Relaxed structures from a DFT study of interstitial F in amorphous In-Zn oxide (In:Zn = 1:5)

They can include metastable forms and reference structures, such as a clean host or a free molecule. Learned potentials proposed many of the starting structures, and made any amorphous part.

A periodic cell (FIn12O78Zn60, charge -1), relaxed in r2SCAN:
151
Lattice="12.3083 0 0 0 12.3083 0 0 0 12.3083" pbc="T T T"
Zn 9.778 8.294 0.016
O 0.403 0.265 0.134
O 2.812 5.013 0.083
Zn 7.467 6.205 0.208
Zn 8.528 10.961 0.274
Zn 6.11 12.278 0.29
O 9.548 5.543 0.385
Zn 6.303 2.896 0.568
Zn 9.383 1.91 0.812
O 0.314 6.936 0.871
O 3.17 8.117 1.01
Zn 11.195 11.678 0.977
O 3.047 1.454 1.1
Zn 3.23 10.128 1.055
O 4.907 3.944 1.341
O 4.906 10.963 1.342
Zn 3.034 3.408 1.418
In 0.574 8.903 1.519
O 7.903 2.822 1.664
In 2.219 6.243 1.684
Zn 4.962 7.651 1.728
Zn 1.405 0.516 1.767
In 11.075 5.978 1.892
O 9.841 7.84 1.94
Zn 8.629 4.527 1.96
O 10.359 0.792 2.097
O 6.026 0.922 2.103
O 8.318 10.676 2.201
O 7.289 5.873 2.322
O 11.719 10.346 2.353
O 1.714 4.332 2.455
Zn 6.421 10.501 2.505
O 2.475 11.262 2.553
In 4.182 0.256 2.65
O 10.354 4.12 2.753
O 4.036 6.28 2.826
Zn 5.5 4.966 2.899
Zn 7.969 7.59 2.919
O 6.23 8.559 2.879
Zn 9.89 9.543 2.953
Zn 11.247 2.262 3.085
Zn 9.065 12.185 3.204
Zn 6.927 2.183 3.267
O 1.484 8.29 3.29
O 0.472 0.983 3.431
O 12.025 5.905 3.819
Zn 2.254 9.968 4.043
Zn 12.018 11.452 3.978
O 5.817 3.494 4.192
Zn 1.348 4.597 4.274
O 8.116 1.069 4.352
O 10.178 11.008 4.358
O 5.774 11.082 4.414
Zn 3.468 7.03 4.506
O 8.762 8.467 4.517
Zn 10.671 4.714 4.619
O 3.66 0.883 4.716
Zn 0.512 7.408 4.73
Zn 5.665 9.044 4.667
O 3.661 8.952 4.895
O 10.934 2.755 4.992
In 1.612 1.03 5.243
F 5.233 6.285 5.212
O 1.223 11.194 5.253
O 2.015 6.106 5.406
Zn 7.164 12.109 5.442
Zn 9.238 2.09 5.549
Zn 4.702 2.434 5.498
O 1.524 3.133 5.508
Zn 6.312 4.513 5.828
Zn 8.432 7.171 5.837
O 11.836 8.66 5.832
Zn 4.577 11.784 5.823
O 10.015 5.857 5.998
In 9.846 9.757 5.991
O 7.955 3.394 6.276
O 5.841 1.057 6.462
Zn 12.189 2.844 6.497
O 5.796 8.666 6.549
O 8.076 10.903 6.649
O 4.501 3.956 6.727
O 7.321 5.942 6.748
Zn 3.798 8.89 6.838
Zn 0.565 10.081 6.825
Zn 2.905 5.126 6.867
Zn 11.054 7.252 6.963
O 11.146 11.04 7.188
O 0.885 1.229 7.349
O 9.221 1.317 7.359
Zn 5.795 6.926 7.378
O 9.342 8.165 7.433
In 8.978 4.74 7.471
Zn 7.304 1.965 7.584
Zn 6.589 10.041 7.592
O 4.636 11.01 7.639
O 10.96 3.77 7.709
O 3.668 6.928 7.685
O 2.182 9.443 7.806
Zn 9.401 11.798 7.839
O 0.068 6.823 8.213
Zn 5.072 0.511 8.36
O 1.812 4.268 8.362
Zn 1.832 7.596 8.357
Zn 12.272 4.919 8.462
Zn 12.197 12.214 8.464
Zn 1.965 2.287 8.606
Zn 10.268 2.26 8.674
Zn 4.696 3.624 8.668
O 6.618 3.382 8.859
O 3.849 1.845 9.006
O 6.855 0.52 9.104
Zn 3.349 10.394 9.184
O 6.348 6.83 9.324
O 7.234 9.413 9.283
O 9.014 5.55 9.421
In 8.647 7.732 9.406
Zn 4.32 6.824 9.572
O 0.269 10.731 9.627
O 9.456 11.368 9.704
O 11.462 1.208 9.776
Zn 7.004 5.047 9.816
O 4.135 4.938 10.04
Zn 7.521 11.249 9.98
O 9.023 2.677 10.161
O 4.144 8.772 10.191
Zn 7.112 2.089 10.333
O 1.788 7.007 10.288
Zn 12.089 7.018 10.308
Zn 10.891 10.135 10.283
In 1.987 4.77 10.525
O 12.034 5.017 10.457
O 10.582 8.159 10.455
O 3.086 11.727 10.564
Zn 9.76 0.76 10.683
O 1.789 2.554 10.694
In 6.144 8.675 11.012
In 10.077 4.333 11.064
Zn 1.238 11.35 11.131
In 3.517 1.366 11.164
Zn 0.059 1.961 11.42
Zn 2.662 8.285 11.435
O 8.069 7.824 11.505
O 5.589 1.582 11.567
O 6.812 4.526 11.665
O 6.787 10.633 11.704
O 8.408 0.563 12.047
Zn 4.823 5.156 11.989
O 1.59 9.794 12.246
O 10.308 10.276 12.227
O 10.895 2.818 12.291
O 5.575 7.038 12.299

A periodic cell (FIn12O78Zn60, charge -1), relaxed in HSE06:
151
Lattice="12.3083 0 0 0 12.3083 0 0 0 12.3083" pbc="T T T"
Zn 9.769 8.296 0.009
O 0.401 0.26 0.135
O 2.801 5.006 0.067
Zn 7.45 6.208 0.203
Zn 8.518 10.975 0.284
Zn 6.093 12.279 0.286
O 9.571 5.54 0.373
Zn 6.288 2.895 0.578
Zn 9.37 1.9 0.818
O 0.327 6.941 0.918
O 3.156 8.115 1.026
Zn 11.201 11.663 0.979
O 3.044 1.453 1.096
Zn 3.24 10.131 1.063
O 4.899 3.955 1.337
Zn 3.033 3.405 1.408
O 4.91 10.974 1.354
In 0.616 8.899 1.542
O 7.897 2.827 1.665
In 2.23 6.222 1.664
Zn 4.96 7.645 1.727
Zn 1.405 0.514 1.764
Zn 8.634 4.532 1.931
In 11.072 5.992 1.899
O 9.834 7.831 1.933
O 10.359 0.788 2.096
O 6.006 0.936 2.106
O 8.315 10.68 2.208
O 7.292 5.88 2.306
O 11.73 10.326 2.344
O 1.726 4.337 2.451
Zn 6.42 10.502 2.524
In 4.174 0.27 2.637
O 2.488 11.271 2.557
O 10.354 4.143 2.743
O 4.029 6.278 2.818
Zn 5.501 4.964 2.896
Zn 7.963 7.597 2.916
O 6.222 8.561 2.885
Zn 9.895 9.537 2.947
Zn 11.242 2.261 3.086
Zn 9.082 12.175 3.215
Zn 6.936 2.176 3.268
O 1.49 8.319 3.319
O 0.472 0.977 3.432
O 12.023 5.906 3.816
Zn 12.026 11.443 3.966
Zn 2.268 9.984 4.058
O 5.826 3.494 4.195
Zn 1.358 4.6 4.27
O 8.124 1.062 4.355
O 10.191 10.992 4.358
O 5.787 11.078 4.43
Zn 3.461 7.04 4.492
O 8.774 8.463 4.516
Zn 10.67 4.721 4.613
O 3.656 0.883 4.708
Zn 0.513 7.404 4.726
Zn 5.66 9.05 4.678
O 3.666 8.957 4.907
O 10.918 2.762 4.981
In 1.614 1.029 5.231
F 5.226 6.286 5.208
O 1.225 11.206 5.254
O 2.023 6.104 5.402
Zn 4.707 2.433 5.491
O 1.509 3.115 5.484
Zn 7.172 12.109 5.45
Zn 9.23 2.092 5.561
Zn 6.313 4.51 5.834
Zn 8.454 7.176 5.848
O 11.832 8.653 5.837
Zn 4.583 11.792 5.82
O 10.024 5.862 6.003
In 9.852 9.755 5.987
O 7.963 3.401 6.297
O 5.843 1.057 6.463
Zn 12.18 2.826 6.481
O 5.798 8.664 6.558
O 8.086 10.892 6.647
O 4.502 3.952 6.729
O 7.328 5.941 6.736
Zn 3.798 8.876 6.846
Zn 0.563 10.078 6.815
Zn 2.918 5.139 6.87
Zn 11.052 7.265 6.98
O 11.141 11.031 7.188
O 0.886 1.226 7.335
O 9.218 1.314 7.364
Zn 5.811 6.927 7.377
O 9.341 8.173 7.443
In 8.988 4.755 7.461
Zn 7.306 1.97 7.595
Zn 6.6 10.032 7.595
O 4.637 11.013 7.639
O 10.963 3.774 7.694
O 3.665 6.932 7.696
O 2.18 9.444 7.811
Zn 9.399 11.793 7.836
O 0.071 6.816 8.216
Zn 5.079 0.509 8.357
O 1.814 4.267 8.363
Zn 1.831 7.603 8.377
Zn 12.274 4.911 8.465
Zn 12.183 12.218 8.465
Zn 1.965 2.286 8.597
Zn 10.26 2.278 8.668
Zn 4.689 3.615 8.673
O 6.606 3.374 8.869
O 3.843 1.836 9.004
O 6.854 0.512 9.111
Zn 3.36 10.397 9.183
O 6.351 6.822 9.318
O 7.24 9.407 9.29
O 9.017 5.552 9.405
In 8.646 7.726 9.409
Zn 4.332 6.824 9.572
O 0.257 10.742 9.637
O 9.454 11.382 9.705
O 11.455 1.222 9.761
Zn 7.017 5.037 9.814
O 4.127 4.94 10.038
Zn 7.526 11.245 9.995
O 9.02 2.696 10.155
O 4.151 8.772 10.203
Zn 7.102 2.082 10.334
O 1.782 7.004 10.299
Zn 12.077 7.007 10.289
Zn 10.879 10.138 10.286
O 10.573 8.158 10.446
In 1.99 4.769 10.514
O 12.031 5.007 10.456
O 3.084 11.735 10.566
Zn 9.748 0.779 10.669
O 1.795 2.556 10.696
In 6.15 8.677 11.006
In 10.085 4.325 11.069
Zn 1.241 11.339 11.136
In 3.509 1.365 11.151
Zn 0.058 1.948 11.41
Zn 2.665 8.281 11.442
O 8.062 7.815 11.496
O 5.568 1.584 11.571
O 6.807 4.528 11.666
O 6.78 10.624 11.71
O 8.395 0.569 12.037
Zn 4.823 5.155 11.981
O 10.288 10.278 12.228
O 10.879 2.796 12.271
O 5.562 7.054 12.287
O 1.599 9.792 12.262
